Relaxed surfaces of In7Te3P5 (R3m)

Miller indices refer to the conventional cell with roughly a = 8.5 Å, c = 20.8 Å. A slab's termination, or an adsorbate's site, needn't be the most stable one. Unless it was free, the lattice is the bulk crystal's, which may come from another functional.

A (10-14) slab (21 In, 15 P and 9 Te atoms), relaxed in r2SCAN+rVV10 with the first 15 atoms held:
45
Lattice="8.4388 0 0 0 11.9595 0 0 0 25.2398" pbc="T T F"
In 4.219 0.157 11.41
P 2.127 4.533 11.407
P 6.312 4.533 11.407
In 0 5.986 11.484
Te 1.846 10.657 11.485
Te 6.593 10.657 11.485
In 4.219 6.048 11.648
Te 0 1.303 13.338
In 2.179 3.036 13.459
In 6.26 3.036 13.459
P 0 7.535 13.543
P 4.219 1.499 13.588
In 2.235 8.847 13.64
In 6.203 8.847 13.64
P 4.219 7.304 13.833
Te 2.331 4.474 6.949
Te 6.107 4.474 6.949
P 2.036 10.517 7.104
P 6.403 10.517 7.104
In 0 5.636 7.624
In 4.219 11.594 7.767
In 0 11.818 7.94
Te 4.219 7.219 9.047
In 2.067 9.005 9.137
In 6.372 9.005 9.137
In 2.028 2.984 9.279
In 6.411 2.984 9.279
P 4.219 1.627 9.353
P 0 7.493 9.372
P 0 1.559 9.741
In 0 6.206 15.714
P 2.137 10.46 15.652
P 6.302 10.46 15.652
In 4.219 11.957 15.712
Te 2.38 4.684 15.807
Te 6.059 4.684 15.807
In 0 11.861 15.815
In 2.088 2.405 17.383
In 6.351 2.405 17.383
In 2.047 8.74 17.469
In 6.392 8.74 17.469
P 0 1.18 18.045
P 4.219 1.199 17.974
P 0 7.388 18.001
Te 4.219 7.777 18.804

A (11-20) slab (21 In, 15 P and 9 Te atoms), relaxed in r2SCAN+rVV10:
45
Lattice="8.4745 0 0 0.0714 11.9593 0 0 0 27.5254" pbc="T T F"
Te 4.262 4.628 7.037
P 0.192 4.729 7.321
In 6.62 3.521 7.941
In 2.049 3.294 8.151
P 2.176 7.603 9.282
Te 6.648 1.161 9.413
P 6.497 7.631 9.362
In 4.343 6.345 9.485
P 1.853 1.286 9.596
In 0.088 6.142 9.552
In 4.063 0.271 10.047
Te 0.068 10.531 11.351
In 2.293 8.819 11.466
P 0.072 4.475 11.63
In 2.035 2.848 11.67
In 6.433 8.624 11.688
P 4.388 10.326 11.668
In 6.552 2.927 11.756
Te 4.289 4.546 11.762
P 6.393 1.35 13.763
P 2.177 1.385 13.763
In 8.33 5.941 13.763
Te 2.411 7.194 13.763
P 6.165 7.224 13.763
In 4.321 11.794 13.763
In 0.139 11.896 13.763
In 6.552 2.927 15.769
Te 4.289 4.546 15.763
In 6.433 8.624 15.838
In 2.035 2.848 15.856
P 0.072 4.475 15.896
P 4.388 10.326 15.857
In 2.293 8.819 16.06
Te 0.068 10.531 16.175
In 4.063 0.271 17.478
P 1.853 1.286 17.929
In 0.088 6.142 17.973
In 4.343 6.345 18.041
Te 6.648 1.161 18.112
P 2.176 7.603 18.243
P 6.497 7.631 18.164
In 2.049 3.294 19.375
In 6.62 3.521 19.585
P 0.192 4.729 20.205
Te 4.262 4.628 20.488

A (10-14) slab (21 In, 15 P and 9 Te atoms), relaxed in r2SCAN+rVV10 with the first 22 atoms held:
45
Lattice="8.4388 0 0 0 11.9595 0 0 0 27.129" pbc="T T F"
In 4.219 0.157 11.41
P 2.127 4.533 11.407
P 6.312 4.533 11.407
In 0 5.986 11.484
Te 1.846 10.657 11.485
Te 6.593 10.657 11.485
In 4.219 6.048 11.648
Te 0 1.303 13.338
In 2.179 3.036 13.459
In 6.26 3.036 13.459
P 0 7.535 13.543
P 4.219 1.499 13.588
In 2.235 8.847 13.64
In 6.203 8.847 13.64
P 4.219 7.304 13.833
In 0 6.111 15.648
P 2.093 10.488 15.644
P 6.346 10.488 15.644
Te 2.373 4.652 15.722
Te 6.065 4.652 15.722
In 4.219 11.94 15.721
In 0 0.043 15.885
P 2.024 10.395 7.217
P 6.415 10.395 7.217
In 4.219 11.398 7.831
In 0 11.726 7.903
P 0 2.276 8.235
Te 4.219 7.179 9.049
P 4.219 1.602 9.244
P 0 7.155 9.207
In 1.896 8.808 9.237
In 6.543 8.808 9.237
In 1.992 2.803 9.616
In 6.447 2.803 9.616
In 1.931 2.482 17.407
In 6.508 2.482 17.407
In 1.971 8.88 17.717
In 6.468 8.88 17.717
P 4.219 1.466 17.838
P 0 7.306 17.869
Te 4.219 7.286 17.861
P 0 1.12 18.239
In 4.219 11.376 19.441
Te 1.744 10.608 19.981
Te 6.695 10.608 19.981

A (10-11) slab (28 In, 20 P and 12 Te atoms), relaxed in r2SCAN+rVV10 with the first 22 atoms held:
60
Lattice="8.4745 0 0 -0.0714 14.6369 0 0 0 28.1301" pbc="T T F"
P 4.314 2.389 13.229
P 0.041 9.707 13.229
Te 0 2.129 13.347
Te 2.363 6.245 13.347
P 6.106 6.225 13.333
Te 4.202 9.447 13.347
P 1.834 13.543 13.333
Te 6.565 13.564 13.347
In 2.253 3.572 14.128
In 6.308 3.821 14.065
In 8.284 7.262 14.065
In 6.454 10.89 14.128
In 2.036 11.14 14.065
In 4.011 14.581 14.065
Te 0 0 16.364
Te 4.202 7.318 16.364
P 6.398 3.605 16.649
P 0.041 7.294 16.649
P 2.125 10.924 16.649
P 4.242 14.613 16.649
P 2.115 3.651 16.681
P 6.317 10.969 16.681
In 4.417 7.095 7.793
In 6.736 10.549 7.79
In 0.062 14.588 8.281
Te -0.007 4.895 9.381
Te 4.148 12.169 9.37
P 2.161 8.473 9.508
P 6.471 1.147 9.613
P 4.324 4.9 9.626
P 2.134 1.115 9.706
P 6.389 8.479 9.689
P -0.02 12.183 9.684
In 2.274 6.129 10.54
In 4.216 9.555 10.548
In 0.056 2.365 10.585
In 4.304 2.476 10.553
In 6.374 13.414 10.591
In 0.104 9.563 10.651
In 6.278 6.073 10.832
In 1.991 13.433 10.849
In 4.312 4.748 17.424
In 6.48 8.54 17.534
In 2.263 1.215 17.565
In -0.023 4.896 17.552
In 8.405 12.091 17.637
In 4.203 12.192 17.553
In 6.257 1.255 17.714
In 2.015 8.568 17.669
P 0.161 4.965 20.117
P 4.668 12.21 20.066
Te 7.095 12.869 20.095
P 5.797 1.989 20.198
Te 5.172 4.553 20.19
In 2.488 5.893 20.185
P 2.237 8.429 20.212
In 4.444 9.705 20.244
Te 1.935 0.728 20.294
In 8.311 2.472 20.269
Te 6.577 7.984 20.277

A (10-11) slab (28 In, 20 P and 12 Te atoms), relaxed in r2SCAN+rVV10 with the first 22 atoms held:
60
Lattice="8.4745 0 0 -0.0714 14.6369 0 0 0 28.1301" pbc="T T F"
P 4.314 2.389 13.229
P 0.041 9.707 13.229
Te 0 2.129 13.347
Te 2.363 6.245 13.347
P 6.106 6.225 13.333
Te 4.202 9.447 13.347
P 1.834 13.543 13.333
Te 6.565 13.564 13.347
In 2.253 3.572 14.128
In 6.308 3.821 14.065
In 8.284 7.262 14.065
In 6.454 10.89 14.128
In 2.036 11.14 14.065
In 4.011 14.581 14.065
Te 0 0 16.364
Te 4.202 7.318 16.364
P 6.398 3.605 16.649
P 0.041 7.294 16.649
P 2.125 10.924 16.649
P 4.242 14.613 16.649
P 2.115 3.651 16.681
P 6.317 10.969 16.681
In 6.737 10.64 7.807
In 4.388 7.118 7.903
In 0.08 14.614 8.105
Te -0.022 4.9 9.385
Te 4.149 12.192 9.383
P 2.16 8.481 9.534
P 6.454 1.169 9.603
P 2.13 1.139 9.699
P 4.311 4.899 9.665
P 6.379 8.496 9.696
P -0.018 12.174 9.685
In 2.249 6.129 10.547
In 0.042 2.349 10.57
In 4.301 2.433 10.556
In 0.099 9.636 10.646
In 4.212 9.589 10.551
In 6.399 13.446 10.575
In 6.277 6.093 10.829
In 1.968 13.469 10.835
In 4.312 4.744 17.426
In 6.484 8.542 17.539
In 4.202 12.193 17.55
In 2.264 1.217 17.567
In -0.023 4.897 17.557
In 8.403 12.092 17.63
In 6.256 1.254 17.716
In 2.011 8.567 17.673
P 0.156 4.975 20.119
P 4.656 12.213 20.064
Te 7.074 12.899 20.08
P 5.797 1.973 20.2
Te 5.162 4.539 20.188
In 2.495 5.869 20.182
P 2.25 8.412 20.208
In 4.45 9.698 20.241
Te 1.939 0.741 20.295
In 8.307 2.483 20.264
Te 6.632 8.052 20.283

A (10-17) slab (28 In, 20 P and 12 Te atoms), relaxed in r2SCAN+rVV10 with the first 26 atoms held:
60
Lattice="8.4388 0 0 -4.2194 18.4083 0 0 0 24.7321" pbc="T T F"
Te 0 1.693 10.204
In 0 12.691 10.219
P -2.093 11.162 10.334
P 2.093 11.162 10.334
P 4.219 1.941 10.401
In 0 6.903 11.345
In -1.984 15.874 11.514
In 1.984 15.874 11.514
P 4.219 14.574 11.721
Te 2.373 5.5 11.753
Te 6.065 5.5 11.753
P 0 14.417 12.056
In -2.04 10.177 12.676
In 2.04 10.177 12.676
In 4.219 0.955 12.827
In 0 1.052 12.972
Te 4.219 8.462 12.957
P -2.127 17.932 13.087
P 2.127 17.932 13.087
P 0 8.711 13.154
In 4.219 13.673 14.097
In 1.984 4.236 14.266
In 6.455 4.236 14.266
P 4.219 2.936 14.474
Te -1.846 12.27 14.505
Te 1.846 12.27 14.505
Te 0 13.162 7.301
P 2.186 4.307 7.522
P 6.253 4.307 7.522
P 4.219 13.1 7.508
P 4.219 8.273 7.735
In -2.318 14.667 7.819
In 2.318 14.667 7.819
In 0 5.467 7.873
In 4.219 5.752 7.913
In 4.219 0.527 8.106
P 0 7.82 8.882
Te -2.284 17.13 8.9
Te 2.284 17.13 8.9
In 2.238 9.043 9.019
In 6.201 9.043 9.019
In 2.211 3.389 9.916
In 6.228 3.389 9.916
In 4.219 12.604 10.09
P 0 2.752 14.763
In -2.264 16.835 15.42
In 2.264 16.835 15.42
In 0 7.445 15.602
In 4.219 7.313 15.803
P 2.064 6.043 16.011
P 6.375 6.043 16.011
P 4.219 15.345 15.976
Te 0 15.368 16.121
In 4.219 1.45 16.483
In -2.131 10.292 16.521
In 2.131 10.292 16.521
Te 1.82 0.494 17.372
Te 6.619 0.494 17.372
P 0 9.334 17.376
P 4.219 9.327 17.441
